Relaxed crystal structures

Tl2Pt3S4 (Fddd), relaxed in r2SCAN:
{"group": "Fddd", "origin": 1, "cell": {"a": 6.392, "b": 10.922, "c": 23.879}, "sites": [["Pt", "8a", 0, 0, 0], ["Pt", "16g", 0, 0, 0.2489], ["S", "32h", -0.0059, 0.1681, 0.0621], ["Tl", "16g", 0, 0, 0.5712]]}

PbPt2S3 (P41212), relaxed in r2SCAN:
{"group": "P4_12_12", "cell": {"a": 6.847, "c": 11.981}, "sites": [["Pb", "4a", 0.24, 0.24, 0], ["S", "4a", 0.7394, 0.7394, 0], ["S", "8b", 0.6475, 0.2417, 0.0042], ["Pt", "8b", 0.7504, -0.0095, 0.1245]]}

SrPt2S3 (P41212), relaxed in r2SCAN:
{"group": "P4_12_12", "cell": {"a": 6.758, "c": 12.145}, "sites": [["Sr", "4a", 0.1902, 0.1902, 0], ["S", "4a", 0.7473, 0.7473, 0], ["S", "8b", 0.6568, 0.2491, 0.0006], ["Pt", "8b", 0.7522, -0.0013, 0.124]]}

Cs4Pt3S5 (R-3c), relaxed in r2SCAN:
{"group": "R-3c", "cell": {"a": 10.759, "c": 44.191}, "sites": [["Pt", "36f", 0.4813, 0.1696, 0.2493], ["S", "36f", 0.3202, 0.0032, 0.2851], ["S", "12c", 0, 0, 0.1171], ["S", "12c", 0, 0, 0.0518], ["Cs", "36f", 0.6343, 0.0064, 0.3007], ["Cs", "12c", 0, 0, 0.2976]]}

Cs4Pt3S5 (R-3), relaxed in r2SCAN:
{"group": "R-3", "cell": {"a": 10.55, "c": 46.285}, "sites": [["Pt", "18f", 0.4768, 0.1695, 0.2488], ["Pt", "18f", 0.3063, -0.1701, 0.2487], ["S", "18f", 0.301, -0.0011, 0.2824], ["S", "18f", 0.3172, 0.0001, 0.2145], ["S", "6c", 0, 0, 0.1151], ["S", "6c", 0, 0, 0.3867], ["S", "6c", 0, 0, 0.0529], ["S", "6c", 0, 0, 0.4487], ["Cs", "18f", 0.6287, 0.0069, 0.2987], ["Cs", "18f", 0.638, 0.0002, 0.1967], ["Cs", "6c", 0, 0, 0.3142], ["Cs", "6c", 0, 0, 0.2349]]}

Rb4Pt3S5 (R-3), relaxed in r2SCAN:
{"group": "R-3", "cell": {"a": 10.338, "c": 43.902}, "sites": [["Pt", "18f", 0.4723, 0.1706, 0.2491], ["Pt", "18f", 0.3003, -0.1713, 0.249], ["S", "18f", 0.295, -0.0008, 0.285], ["S", "18f", 0.3073, -0.0001, 0.2127], ["S", "6c", 0, 0, 0.1167], ["S", "6c", 0, 0, 0.3845], ["S", "6c", 0, 0, 0.0507], ["S", "6c", 0, 0, 0.4503], ["Rb", "18f", 0.6235, 0.0063, 0.2989], ["Rb", "18f", 0.63, 0.0012, 0.1974], ["Rb", "6c", 0, 0, 0.3125], ["Rb", "6c", 0, 0, 0.2345]]}

Rb4Pt3S5 (P63/mcm), relaxed in r2SCAN:
{"group": "P6_3/mcm", "cell": {"a": 10.184, "c": 14.476}, "sites": [["Rb", "2a", 0, 0, 0.25], ["Rb", "2b", 0, 0, 0], ["Rb", "12k", 0.376, 0, 0.0952], ["Pt", "12j", 0.1715, 0.704, 0.25], ["S", "8h", "1/3", "2/3", 0.1507], ["S", "12k", 0.2917, 0, 0.6391]]}

K4Pt3S5 (P63/mcm), relaxed in r2SCAN:
{"group": "P6_3/mcm", "cell": {"a": 9.968, "c": 13.873}, "sites": [["K", "2a", 0, 0, 0.25], ["K", "2b", 0, 0, 0], ["K", "12k", 0.3779, 0, 0.096], ["Pt", "12j", 0.1726, 0.7096, 0.25], ["S", "8h", "1/3", "2/3", 0.1454], ["S", "12k", 0.2835, 0, 0.6335]]}

Rb10Pt9S14 (R3m), relaxed in r2SCAN:
{"group": "R3m", "cell": {"a": 12.138, "c": 21.907}, "sites": [["Pt", "9b", 0.5808, 0.4192, 0], ["Pt", "18c", 0.3203, 0.9244, -0.0001], ["S", "3a", 0, 0, 0.7357], ["S", "3a", 0, 0, 0.5976], ["S", "9b", 0.494, 0.506, 0.067], ["S", "9b", 0.495, 0.505, -0.0684], ["S", "9b", 0.1563, 0.8437, 0.0734], ["S", "9b", 0.1492, 0.8508, -0.0714], ["Rb", "9b", 0.8307, 0.1693, 0.1005], ["Rb", "9b", 0.8172, 0.1828, -0.1043], ["Rb", "3a", 0, 0, 0.4257], ["Rb", "3a", 0, 0, 0.2473], ["Rb", "3a", 0, 0, 0.0292], ["Rb", "3a", 0, 0, -0.1223]]}

Rb10Pt9S14 (P63/mmc), relaxed in r2SCAN:
{"group": "P6_3/mmc", "cell": {"a": 12.076, "c": 14.294}, "sites": [["Pt", "6h", 0.5803, 0.1606, 0.25], ["Pt", "12j", 0.3184, 0.9242, 0.25], ["S", "4f", "1/3", "2/3", 0.6439], ["S", "12k", 0.4928, 0.9856, 0.3526], ["S", "12k", 0.1482, 0.2964, 0.3617], ["Rb", "12k", 0.8198, 0.6396, 0.4061], ["Rb", "4f", "1/3", "2/3", 0.3885], ["Rb", "2b", 0, 0, 0.25], ["Rb", "2a", 0, 0, 0]]}

Rb4Pt3S5 (R3c), relaxed in r2SCAN:
{"group": "R3c", "cell": {"a": 10.328, "c": 43.878}, "sites": [["Pt", "18b", 0.4711, 0.1715, 0.2491], ["Pt", "18b", 0.3018, -0.1704, 0.2484], ["S", "18b", 0.2925, -0.0011, 0.2841], ["S", "18b", 0.3099, 0.0026, 0.2117], ["S", "6a", 0, 0, 0.1151], ["S", "6a", 0, 0, 0.3838], ["S", "6a", 0, 0, 0.0491], ["S", "6a", 0, 0, 0.4494], ["Rb", "18b", 0.6146, -0.0016, 0.3004], ["Rb", "18b", 0.6313, -0.006, 0.1984], ["Rb", "6a", 0, 0, 0.3122], ["Rb", "6a", 0, 0, 0.2346]]}

Rb4Pt3S5 (Fmmm), relaxed in r2SCAN:
{"group": "Fmmm", "cell": {"a": 5.925, "b": 33.07, "c": 13.122}, "sites": [["Pt", "8h", 0, 0.054, 0], ["Pt", "8h", 0, 0.1612, 0], ["Pt", "8e", 0.25, 0.25, 0], ["S", "8i", 0, 0, 0.1183], ["S", "16m", 0, 0.1082, 0.1189], ["S", "16m", 0, 0.2172, 0.1127], ["Rb", "16m", 0, 0.0557, 0.3426], ["Rb", "16m", 0, 0.1706, 0.3437]]}
